Relaxed structures from a DFT study of SiH3SiH2 adsorbed on Rh(111) precovered with 1.3 acac per nm²

They can include metastable forms and reference structures, such as a clean host or a free molecule. Learned potentials proposed many of the starting structures, and made any amorphous part.

A slab (C10H19O4Rh100Si2), relaxed in rev-vdW-DF2 with the first 50 atoms held:
135
Lattice="13.4753 0 0 -6.7377 11.67 0 0 0 27.5" pbc="T T F"
Rh 0 1.556 6
Rh 2.695 1.556 6
Rh 5.39 1.556 6
Rh 8.085 1.556 6
Rh 10.78 1.556 6
Rh -1.347 3.89 6
Rh 1.348 3.89 6
Rh 4.043 3.89 6
Rh 6.738 3.89 6
Rh 9.433 3.89 6
Rh -2.695 6.224 6
Rh 0 6.224 6
Rh 2.695 6.224 6
Rh 5.39 6.224 6
Rh 8.085 6.224 6
Rh -4.043 8.558 6
Rh -1.347 8.558 6
Rh 1.348 8.558 6
Rh 4.043 8.558 6
Rh 6.738 8.558 6
Rh -5.39 10.892 6
Rh -2.695 10.892 6
Rh 0 10.892 6
Rh 2.695 10.892 6
Rh 5.39 10.892 6
Rh 1.348 0.778 8.2
Rh 4.043 0.778 8.2
Rh 6.738 0.778 8.2
Rh 9.433 0.778 8.2
Rh 12.128 0.778 8.2
Rh 0 3.112 8.2
Rh 2.695 3.112 8.2
Rh 5.39 3.112 8.2
Rh 8.085 3.112 8.2
Rh 10.78 3.112 8.2
Rh -1.347 5.446 8.2
Rh 1.348 5.446 8.2
Rh 4.043 5.446 8.2
Rh 6.738 5.446 8.2
Rh 9.433 5.446 8.2
Rh -2.695 7.78 8.2
Rh 0 7.78 8.2
Rh 2.695 7.78 8.2
Rh 5.39 7.78 8.2
Rh 8.085 7.78 8.2
Rh -4.043 10.114 8.2
Rh -1.347 10.114 8.2
Rh 1.348 10.114 8.2
Rh 4.043 10.114 8.2
Rh 6.738 10.114 8.2
Rh -1.354 6.996 10.348
Rh -4.042 11.666 10.349
Rh 8.084 0.003 10.355
Rh 10.789 0.009 10.389
Rh 1.342 2.333 10.351
Rh 4.044 2.338 10.35
Rh 6.742 2.339 10.351
Rh 9.436 2.34 10.371
Rh 12.11 2.319 10.367
Rh -0.004 4.663 10.352
Rh 2.693 4.674 10.354
Rh 5.401 4.676 10.357
Rh 8.108 4.668 10.421
Rh 10.782 4.66 10.359
Rh 1.318 6.989 10.399
Rh 4.042 7.004 10.356
Rh 6.752 7.003 10.379
Rh 9.43 6.975 10.396
Rh -2.7 9.329 10.355
Rh -0.002 9.338 10.353
Rh 2.702 9.338 10.355
Rh 5.414 9.32 10.391
Rh 8.088 9.326 10.357
Rh -6.722 11.653 10.389
Rh -1.376 11.657 10.399
Rh 8.056 1.542 12.514
Rh 0.011 1.575 12.514
Rh 2.707 1.614 12.512
Rh 5.39 1.577 12.525
Rh -1.316 3.873 12.538
Rh 1.373 3.899 12.515
Rh 4.05 3.904 12.527
Rh 6.717 3.881 12.527
Rh 2.689 6.231 12.529
Rh 5.357 6.218 12.519
Rh -2.669 6.296 12.536
Rh -4.029 8.571 12.534
Rh -1.315 8.604 12.507
Rh 1.361 8.578 12.532
Rh 4.033 8.561 12.529
Rh -0.002 10.899 12.531
Rh 2.684 10.878 12.527
Rh 5.396 10.886 12.523
Rh 10.787 1.542 12.602
Rh -0.007 6.239 12.604
Rh 8.092 6.226 12.584
Rh -2.712 10.92 12.605
Rh -5.387 10.975 12.555
Rh 9.448 3.876 12.69
Rh 6.744 8.565 12.727
O -1.475 5.902 14.271
O -4.182 10.604 14.259
C -1.695 4.55 14.49
C -4.369 9.246 14.49
O 10.513 1.853 14.61
C 10.323 4.258 14.639
O 7.907 6.524 14.613
C 7.656 8.922 14.664
C 9.786 2.938 14.81
C 7.154 7.589 14.833
H 9.725 5.082 15.053
H 7.067 9.726 15.127
H 7.927 1.902 15.173
H 0.317 4.154 15.178
H 5.341 6.486 15.224
H -2.351 8.953 15.196
C -0.723 3.937 15.464
H -3.457 7.582 15.517
C -3.378 8.675 15.479
C 8.509 2.743 15.588
H -0.874 2.853 15.555
H 7.891 3.651 15.594
C 5.901 7.343 15.635
H 5.245 8.223 15.663
H -0.896 4.407 16.465
H -0.896 7.134 16.489
H -3.586 9.089 16.484
H 8.774 2.478 16.627
H 6.198 7.08 16.666
H 9.175 6.25 17.542
H 10.252 4.108 17.938
Si -1.182 6.613 17.855
Si -3.213 5.562 18.298
H 0.019 5.999 18.496
H 9.995 5.669 19.763

A slab (C10H19O4Rh100Si2), relaxed in rev-vdW-DF2 with the first 50 atoms held:
135
Lattice="13.4753 0 0 -6.7377 11.67 0 0 0 27.5" pbc="T T F"
Rh 0 1.556 6
Rh 2.695 1.556 6
Rh 5.39 1.556 6
Rh 8.085 1.556 6
Rh 10.78 1.556 6
Rh -1.347 3.89 6
Rh 1.348 3.89 6
Rh 4.043 3.89 6
Rh 6.738 3.89 6
Rh 9.433 3.89 6
Rh -2.695 6.224 6
Rh 0 6.224 6
Rh 2.695 6.224 6
Rh 5.39 6.224 6
Rh 8.085 6.224 6
Rh -4.043 8.558 6
Rh -1.347 8.558 6
Rh 1.348 8.558 6
Rh 4.043 8.558 6
Rh 6.738 8.558 6
Rh -5.39 10.892 6
Rh -2.695 10.892 6
Rh 0 10.892 6
Rh 2.695 10.892 6
Rh 5.39 10.892 6
Rh 1.348 0.778 8.2
Rh 4.043 0.778 8.2
Rh 6.738 0.778 8.2
Rh 9.433 0.778 8.2
Rh 12.128 0.778 8.2
Rh 0 3.112 8.2
Rh 2.695 3.112 8.2
Rh 5.39 3.112 8.2
Rh 8.085 3.112 8.2
Rh 10.78 3.112 8.2
Rh -1.347 5.446 8.2
Rh 1.348 5.446 8.2
Rh 4.043 5.446 8.2
Rh 6.738 5.446 8.2
Rh 9.433 5.446 8.2
Rh -2.695 7.78 8.2
Rh 0 7.78 8.2
Rh 2.695 7.78 8.2
Rh 5.39 7.78 8.2
Rh 8.085 7.78 8.2
Rh -4.043 10.114 8.2
Rh -1.347 10.114 8.2
Rh 1.348 10.114 8.2
Rh 4.043 10.114 8.2
Rh 6.738 10.114 8.2
Rh -1.354 6.996 10.348
Rh -4.042 11.666 10.349
Rh 8.084 0.003 10.355
Rh 10.789 0.009 10.389
Rh 1.342 2.333 10.351
Rh 4.044 2.338 10.35
Rh 6.742 2.339 10.351
Rh 9.436 2.34 10.371
Rh 12.11 2.319 10.367
Rh -0.005 4.663 10.352
Rh 2.693 4.674 10.354
Rh 5.401 4.676 10.357
Rh 8.108 4.668 10.421
Rh 10.782 4.66 10.359
Rh 1.318 6.989 10.399
Rh 4.042 7.004 10.356
Rh 6.752 7.003 10.379
Rh 9.43 6.975 10.397
Rh -2.7 9.329 10.355
Rh -0.002 9.338 10.353
Rh 2.702 9.338 10.355
Rh 5.413 9.32 10.391
Rh 8.088 9.326 10.357
Rh -6.722 11.653 10.389
Rh -1.376 11.657 10.398
Rh 8.056 1.542 12.514
Rh 0.011 1.575 12.514
Rh 2.706 1.614 12.512
Rh 5.39 1.577 12.525
Rh -1.317 3.873 12.539
Rh 1.372 3.899 12.515
Rh 4.05 3.904 12.527
Rh 6.717 3.881 12.526
Rh 2.688 6.231 12.529
Rh 5.357 6.218 12.519
Rh -2.669 6.295 12.537
Rh -4.029 8.571 12.534
Rh -1.315 8.604 12.507
Rh 1.361 8.578 12.531
Rh 4.033 8.561 12.529
Rh -0.002 10.899 12.531
Rh 2.684 10.878 12.527
Rh 5.395 10.886 12.523
Rh 10.787 1.542 12.602
Rh -0.008 6.239 12.605
Rh 8.092 6.226 12.584
Rh -2.712 10.92 12.605
Rh -5.387 10.975 12.555
Rh 9.448 3.876 12.69
Rh 6.743 8.565 12.726
O -1.474 5.902 14.271
O -4.183 10.603 14.259
C -1.694 4.55 14.491
C -4.371 9.246 14.49
O 10.512 1.853 14.61
C 10.324 4.259 14.638
O 7.903 6.523 14.612
C 7.653 8.922 14.663
C 9.786 2.939 14.809
C 7.151 7.589 14.832
H 9.726 5.083 15.052
H 7.064 9.726 15.126
H 7.926 1.904 15.171
H 0.316 4.158 15.188
H 5.337 6.488 15.22
H -2.354 8.949 15.196
C -0.725 3.937 15.469
H -3.463 7.58 15.517
C -3.382 8.673 15.479
C 8.508 2.744 15.586
H -0.872 2.851 15.552
H 7.891 3.653 15.592
C 5.897 7.343 15.633
H 5.243 8.224 15.662
H -0.905 4.4 16.471
H -0.93 7.108 16.51
H -3.589 9.088 16.484
H 8.772 2.479 16.626
H 6.193 7.078 16.664
H 9.14 6.211 17.511
Si -1.231 6.616 17.884
H 10.23 4.089 17.968
Si 10.218 5.549 18.302
H -0.035 6.011 18.543
H 9.915 5.676 19.758

A slab (C10H19O4Rh100Si2), relaxed in rev-vdW-DF2 with the first 50 atoms held:
135
Lattice="13.4753 0 0 -6.7377 11.67 0 0 0 27.5" pbc="T T F"
Rh 0 1.556 6
Rh 2.695 1.556 6
Rh 5.39 1.556 6
Rh 8.085 1.556 6
Rh 10.78 1.556 6
Rh -1.347 3.89 6
Rh 1.348 3.89 6
Rh 4.043 3.89 6
Rh 6.738 3.89 6
Rh 9.433 3.89 6
Rh -2.695 6.224 6
Rh 0 6.224 6
Rh 2.695 6.224 6
Rh 5.39 6.224 6
Rh 8.085 6.224 6
Rh -4.043 8.558 6
Rh -1.347 8.558 6
Rh 1.348 8.558 6
Rh 4.043 8.558 6
Rh 6.738 8.558 6
Rh -5.39 10.892 6
Rh -2.695 10.892 6
Rh 0 10.892 6
Rh 2.695 10.892 6
Rh 5.39 10.892 6
Rh 1.348 0.778 8.2
Rh 4.043 0.778 8.2
Rh 6.738 0.778 8.2
Rh 9.433 0.778 8.2
Rh 12.128 0.778 8.2
Rh 0 3.112 8.2
Rh 2.695 3.112 8.2
Rh 5.39 3.112 8.2
Rh 8.085 3.112 8.2
Rh 10.78 3.112 8.2
Rh -1.347 5.446 8.2
Rh 1.348 5.446 8.2
Rh 4.043 5.446 8.2
Rh 6.738 5.446 8.2
Rh 9.433 5.446 8.2
Rh -2.695 7.78 8.2
Rh 0 7.78 8.2
Rh 2.695 7.78 8.2
Rh 5.39 7.78 8.2
Rh 8.085 7.78 8.2
Rh -4.043 10.114 8.2
Rh -1.347 10.114 8.2
Rh 1.348 10.114 8.2
Rh 4.043 10.114 8.2
Rh 6.738 10.114 8.2
Rh -1.354 6.996 10.349
Rh -4.042 11.666 10.349
Rh 8.084 0.003 10.356
Rh 10.788 0.01 10.389
Rh 1.342 2.333 10.351
Rh 4.045 2.338 10.35
Rh 6.742 2.339 10.352
Rh 9.436 2.34 10.372
Rh 12.11 2.319 10.365
Rh -0.005 4.663 10.352
Rh 2.693 4.674 10.354
Rh 5.401 4.676 10.357
Rh 8.109 4.667 10.424
Rh 10.781 4.661 10.358
Rh 1.317 6.989 10.398
Rh 4.042 7.004 10.355
Rh 6.752 7.003 10.378
Rh 9.429 6.974 10.4
Rh -2.701 9.328 10.356
Rh -0.003 9.338 10.353
Rh 2.701 9.338 10.354
Rh 5.413 9.32 10.389
Rh 8.089 9.326 10.357
Rh -6.722 11.653 10.388
Rh -1.376 11.657 10.398
Rh 8.057 1.543 12.515
Rh 0.011 1.577 12.513
Rh 2.707 1.614 12.512
Rh 5.39 1.577 12.526
Rh -1.319 3.877 12.535
Rh 1.372 3.898 12.514
Rh 4.05 3.904 12.527
Rh 6.717 3.879 12.528
Rh 2.686 6.231 12.528
Rh 5.356 6.218 12.518
Rh -2.668 6.295 12.54
Rh -4.03 8.569 12.537
Rh -1.315 8.604 12.508
Rh 1.36 8.579 12.53
Rh 4.032 8.563 12.526
Rh -0.002 10.899 12.53
Rh 2.684 10.879 12.527
Rh 5.395 10.887 12.522
Rh 10.788 1.543 12.6
Rh -0.009 6.238 12.61
Rh 8.09 6.225 12.589
Rh -2.711 10.918 12.607
Rh -5.386 10.975 12.556
Rh 9.449 3.876 12.697
Rh 6.744 8.568 12.716
O -1.458 5.906 14.267
O -4.177 10.595 14.26
C -1.672 4.553 14.491
C -4.378 9.24 14.497
O 10.536 1.854 14.608
C 10.345 4.259 14.642
O 7.859 6.531 14.613
C 7.641 8.934 14.658
C 9.811 2.938 14.816
C 7.112 7.608 14.808
H 9.747 5.08 15.062
H 7.056 9.746 15.111
H 7.969 1.886 15.207
H 0.346 4.152 15.15
H 5.278 6.524 15.155
H -2.368 8.903 15.216
H -0.831 2.844 15.51
C -0.689 3.931 15.458
H -3.511 7.566 15.545
H 5.176 8.274 15.542
C -3.405 8.656 15.493
C 8.542 2.739 15.605
H 7.914 3.64 15.604
C 5.827 7.39 15.566
H -0.846 4.363 16.462
H -3.609 9.085 16.493
H 8.818 2.494 16.647
H 6.076 7.153 16.615
H -2.319 6.174 17.217
H 7.357 5.193 17.553
H 10.676 4.054 18.301
Si -2.992 5.533 18.393
Si 8.2 5.957 18.524
H 7.824 7.407 18.476
H -2.328 6.035 19.632

A slab (C10H19O4Rh100Si2), relaxed in rev-vdW-DF2 with the first 50 atoms held:
135
Lattice="13.4753 0 0 -6.7377 11.67 0 0 0 27.5" pbc="T T F"
Rh 0 1.556 6
Rh 2.695 1.556 6
Rh 5.39 1.556 6
Rh 8.085 1.556 6
Rh 10.78 1.556 6
Rh -1.347 3.89 6
Rh 1.348 3.89 6
Rh 4.043 3.89 6
Rh 6.738 3.89 6
Rh 9.433 3.89 6
Rh -2.695 6.224 6
Rh 0 6.224 6
Rh 2.695 6.224 6
Rh 5.39 6.224 6
Rh 8.085 6.224 6
Rh -4.043 8.558 6
Rh -1.347 8.558 6
Rh 1.348 8.558 6
Rh 4.043 8.558 6
Rh 6.738 8.558 6
Rh -5.39 10.892 6
Rh -2.695 10.892 6
Rh 0 10.892 6
Rh 2.695 10.892 6
Rh 5.39 10.892 6
Rh 1.348 0.778 8.2
Rh 4.043 0.778 8.2
Rh 6.738 0.778 8.2
Rh 9.433 0.778 8.2
Rh 12.128 0.778 8.2
Rh 0 3.112 8.2
Rh 2.695 3.112 8.2
Rh 5.39 3.112 8.2
Rh 8.085 3.112 8.2
Rh 10.78 3.112 8.2
Rh -1.347 5.446 8.2
Rh 1.348 5.446 8.2
Rh 4.043 5.446 8.2
Rh 6.738 5.446 8.2
Rh 9.433 5.446 8.2
Rh -2.695 7.78 8.2
Rh 0 7.78 8.2
Rh 2.695 7.78 8.2
Rh 5.39 7.78 8.2
Rh 8.085 7.78 8.2
Rh -4.043 10.114 8.2
Rh -1.347 10.114 8.2
Rh 1.348 10.114 8.2
Rh 4.043 10.114 8.2
Rh 6.738 10.114 8.2
Rh -1.354 6.996 10.348
Rh -4.042 11.666 10.349
Rh 8.085 0.003 10.355
Rh 10.789 0.009 10.389
Rh 1.342 2.333 10.351
Rh 4.044 2.338 10.35
Rh 6.742 2.339 10.352
Rh 9.436 2.34 10.371
Rh 12.11 2.319 10.367
Rh -0.004 4.663 10.352
Rh 2.693 4.674 10.354
Rh 5.401 4.676 10.357
Rh 8.108 4.668 10.422
Rh 10.782 4.661 10.359
Rh 1.318 6.989 10.399
Rh 4.042 7.004 10.356
Rh 6.752 7.003 10.379
Rh 9.43 6.975 10.397
Rh -2.7 9.329 10.355
Rh -0.002 9.338 10.353
Rh 2.702 9.338 10.355
Rh 5.414 9.32 10.391
Rh 8.088 9.326 10.357
Rh -6.722 11.653 10.388
Rh -1.376 11.657 10.398
Rh 8.056 1.543 12.514
Rh 0.011 1.575 12.514
Rh 2.706 1.614 12.512
Rh 5.39 1.577 12.525
Rh -1.316 3.873 12.538
Rh 1.372 3.899 12.515
Rh 4.05 3.904 12.527
Rh 6.717 3.881 12.527
Rh 2.689 6.231 12.529
Rh 5.358 6.218 12.519
Rh -2.668 6.296 12.537
Rh -4.029 8.572 12.534
Rh -1.315 8.604 12.507
Rh 1.361 8.578 12.531
Rh 4.033 8.561 12.529
Rh -0.002 10.899 12.531
Rh 2.684 10.878 12.527
Rh 5.395 10.886 12.523
Rh 10.787 1.542 12.603
Rh -0.007 6.239 12.604
Rh 8.092 6.226 12.584
Rh -2.712 10.92 12.605
Rh -5.387 10.975 12.555
Rh 9.448 3.877 12.691
Rh 6.744 8.565 12.726
O -1.472 5.902 14.27
O -4.183 10.604 14.258
C -1.691 4.55 14.49
C -4.37 9.247 14.49
O 10.512 1.853 14.611
C 10.326 4.259 14.638
O 7.905 6.524 14.613
C 7.655 8.923 14.663
C 9.788 2.94 14.811
C 7.153 7.59 14.833
H 9.729 5.084 15.053
H 7.065 9.727 15.126
H 7.929 1.905 15.18
H 0.32 4.154 15.18
H 5.338 6.489 15.221
H -2.352 8.954 15.197
C -0.721 3.936 15.465
H -3.46 7.583 15.517
C -3.38 8.676 15.479
C 8.512 2.747 15.591
H -0.87 2.851 15.552
H 7.894 3.656 15.595
C 5.899 7.344 15.633
H 5.245 8.226 15.663
H -0.895 4.402 16.467
H -0.907 7.121 16.488
H -3.588 9.09 16.484
H 8.778 2.487 16.631
H 6.196 7.079 16.664
H 9.169 6.233 17.53
Si -1.194 6.622 17.863
H 10.257 4.104 17.961
Si 10.256 5.562 18.303
H 0.008 6.015 18.508
H 9.974 5.683 19.764

A slab (C10H19O4Rh100Si2, net moment 1 μB), relaxed in rev-vdW-DF2 with the first 50 atoms held:
135
Lattice="13.4753 0 0 -6.7377 11.67 0 0 0 27.5" pbc="T T F"
Rh 0 1.556 6
Rh 2.695 1.556 6
Rh 5.39 1.556 6
Rh 8.085 1.556 6
Rh 10.78 1.556 6
Rh -1.347 3.89 6
Rh 1.348 3.89 6
Rh 4.043 3.89 6
Rh 6.738 3.89 6
Rh 9.433 3.89 6
Rh -2.695 6.224 6
Rh 0 6.224 6
Rh 2.695 6.224 6
Rh 5.39 6.224 6
Rh 8.085 6.224 6
Rh -4.043 8.558 6
Rh -1.347 8.558 6
Rh 1.348 8.558 6
Rh 4.043 8.558 6
Rh 6.738 8.558 6
Rh -5.39 10.892 6
Rh -2.695 10.892 6
Rh 0 10.892 6
Rh 2.695 10.892 6
Rh 5.39 10.892 6
Rh 1.348 0.778 8.2
Rh 4.043 0.778 8.2
Rh 6.738 0.778 8.2
Rh 9.433 0.778 8.2
Rh 12.128 0.778 8.2
Rh 0 3.112 8.2
Rh 2.695 3.112 8.2
Rh 5.39 3.112 8.2
Rh 8.085 3.112 8.2
Rh 10.78 3.112 8.2
Rh -1.347 5.446 8.2
Rh 1.348 5.446 8.2
Rh 4.043 5.446 8.2
Rh 6.738 5.446 8.2
Rh 9.433 5.446 8.2
Rh -2.695 7.78 8.2
Rh 0 7.78 8.2
Rh 2.695 7.78 8.2
Rh 5.39 7.78 8.2
Rh 8.085 7.78 8.2
Rh -4.043 10.114 8.2
Rh -1.347 10.114 8.2
Rh 1.348 10.114 8.2
Rh 4.043 10.114 8.2
Rh 6.738 10.114 8.2
Rh 4.044 2.338 10.35
Rh -1.354 6.996 10.349
Rh -4.043 11.666 10.349
Rh 8.084 0.003 10.355
Rh 10.788 0.009 10.39
Rh 1.342 2.333 10.351
Rh 6.741 2.339 10.352
Rh 9.436 2.34 10.37
Rh 12.11 2.319 10.367
Rh -0.005 4.663 10.353
Rh 2.693 4.674 10.354
Rh 5.401 4.676 10.357
Rh 8.108 4.668 10.421
Rh 10.781 4.66 10.358
Rh 1.317 6.989 10.399
Rh 4.042 7.004 10.356
Rh 6.751 7.003 10.378
Rh 9.429 6.975 10.397
Rh -2.7 9.329 10.355
Rh -0.002 9.338 10.353
Rh 2.701 9.337 10.355
Rh 5.413 9.32 10.391
Rh 8.088 9.326 10.357
Rh -6.723 11.653 10.388
Rh -1.376 11.657 10.398
Rh 8.056 1.543 12.514
Rh 0.01 1.577 12.514
Rh 2.706 1.614 12.512
Rh 5.39 1.577 12.525
Rh -1.318 3.875 12.54
Rh 1.372 3.898 12.515
Rh 4.05 3.904 12.527
Rh 6.717 3.881 12.526
Rh 2.687 6.23 12.529
Rh 5.357 6.218 12.519
Rh -2.668 6.295 12.537
Rh -4.03 8.571 12.532
Rh -1.315 8.604 12.508
Rh 1.36 8.578 12.531
Rh 4.033 8.561 12.529
Rh -0.002 10.899 12.53
Rh 2.684 10.878 12.527
Rh 5.395 10.886 12.523
Rh 10.787 1.543 12.602
Rh -0.01 6.237 12.611
Rh 8.092 6.226 12.583
Rh -2.712 10.92 12.605
Rh -5.387 10.975 12.555
Rh 9.448 3.876 12.688
Rh 6.743 8.566 12.725
O -1.47 5.904 14.268
O -4.181 10.6 14.258
C -1.688 4.552 14.494
C -4.369 9.243 14.489
O 10.516 1.854 14.607
C 10.328 4.26 14.635
O 7.899 6.521 14.609
C 7.655 8.921 14.663
C 9.792 2.94 14.81
C 7.151 7.588 14.833
H 9.729 5.082 15.051
H 7.067 9.725 15.126
H 7.935 1.902 15.179
H 0.314 4.182 15.218
H 5.335 6.49 15.224
H -2.35 8.938 15.192
H -0.85 2.847 15.524
C -0.726 3.937 15.486
H -3.464 7.576 15.517
C -3.379 8.668 15.476
C 8.516 2.745 15.591
H 7.898 3.653 15.597
C 5.898 7.345 15.636
H 5.246 8.227 15.668
H -0.928 4.355 16.491
H -3.582 9.086 16.481
H 8.784 2.484 16.63
H 6.197 7.079 16.666
H -0.968 7.056 16.845
H 8.955 6.106 17.397
H 10.256 4.17 18.039
Si -1.568 6.943 18.208
Si 9.994 5.613 18.35
H -0.52 6.565 19.206
H 9.455 5.695 19.739
